Relaxed structures: Sc3N2

In Sc3N2, every Sc atom was replaced by Y or Lu. Each began in the structure of Sc3N2, and the atoms and the lattice relaxed within its symmetry.

Sc3N2 (R-3m), relaxed in HISS:
{"group": "R-3m", "cell": {"a": 3.199, "c": 23.857}, "sites": [["N", "6c", 0, 0, 0.389], ["Sc", "3a", 0, 0, 0], ["Sc", "6c", 0, 0, 0.2287]]}

Sc3N2 (R-3m), relaxed in HSE06:
{"group": "R-3m", "cell": {"a": 3.201, "c": 23.92}, "sites": [["N", "6c", 0, 0, 0.3892], ["Sc", "3a", 0, 0, 0], ["Sc", "6c", 0, 0, 0.2292]]}

Y3N2 (R-3m), relaxed in HISS:
{"group": "R-3m", "cell": {"a": 3.474, "c": 26.285}, "sites": [["N", "6c", 0, 0, 0.3887], ["Y", "3a", 0, 0, 0], ["Y", "6c", 0, 0, 0.2302]]}

Lu3N2 (R-3m), relaxed in r2SCAN:
{"group": "R-3m", "cell": {"a": 3.369, "c": 25.23}, "sites": [["Lu", "3a", 0, 0, 0], ["Lu", "6c", 0, 0, 0.2285], ["N", "6c", 0, 0, 0.3888]]}

Lu3N2 (R-3m), relaxed in PBEsol:
{"group": "R-3m", "cell": {"a": 3.341, "c": 25.058}, "sites": [["Lu", "3a", 0, 0, 0], ["Lu", "6c", 0, 0, 0.2286], ["N", "6c", 0, 0, 0.389]]}

Lu3N2 (R-3m), relaxed in HISS:
{"group": "R-3m", "cell": {"a": 3.382, "c": 25.311}, "sites": [["Lu", "3a", 0, 0, 0], ["Lu", "6c", 0, 0, 0.2284], ["N", "6c", 0, 0, 0.3886]]}

Lu3N2 (R-3m), relaxed in HSE06:
{"group": "R-3m", "cell": {"a": 3.387, "c": 25.368}, "sites": [["Lu", "3a", 0, 0, 0], ["Lu", "6c", 0, 0, 0.2286], ["N", "6c", 0, 0, 0.3888]]}

Y3N2 (R-3m), held on the lattice of Sc3N2, relaxed in r2SCAN:
{"group": "R-3m", "cell": {"a": 3.208, "c": 23.984}, "sites": [["N", "6c", 0, 0, 0.3912], ["Y", "3a", 0, 0, 0], ["Y", "6c", 0, 0, 0.2233]]}

Y3N2 (R-3m), held on the lattice of Sc3N2, relaxed in PBEsol:
{"group": "R-3m", "cell": {"a": 3.183, "c": 23.816}, "sites": [["N", "6c", 0, 0, 0.3917], ["Y", "3a", 0, 0, 0], ["Y", "6c", 0, 0, 0.2228]]}

Y3N2 (R-3m), held on the lattice of Sc3N2, relaxed in HISS:
{"group": "R-3m", "cell": {"a": 3.199, "c": 23.86}, "sites": [["N", "6c", 0, 0, 0.3911], ["Y", "3a", 0, 0, 0], ["Y", "6c", 0, 0, 0.224]]}

Y3N2 (R-3m), held on the lattice of Sc3N2, relaxed in HSE06:
{"group": "R-3m", "cell": {"a": 3.201, "c": 23.921}, "sites": [["N", "6c", 0, 0, 0.3912], ["Y", "3a", 0, 0, 0], ["Y", "6c", 0, 0, 0.2238]]}
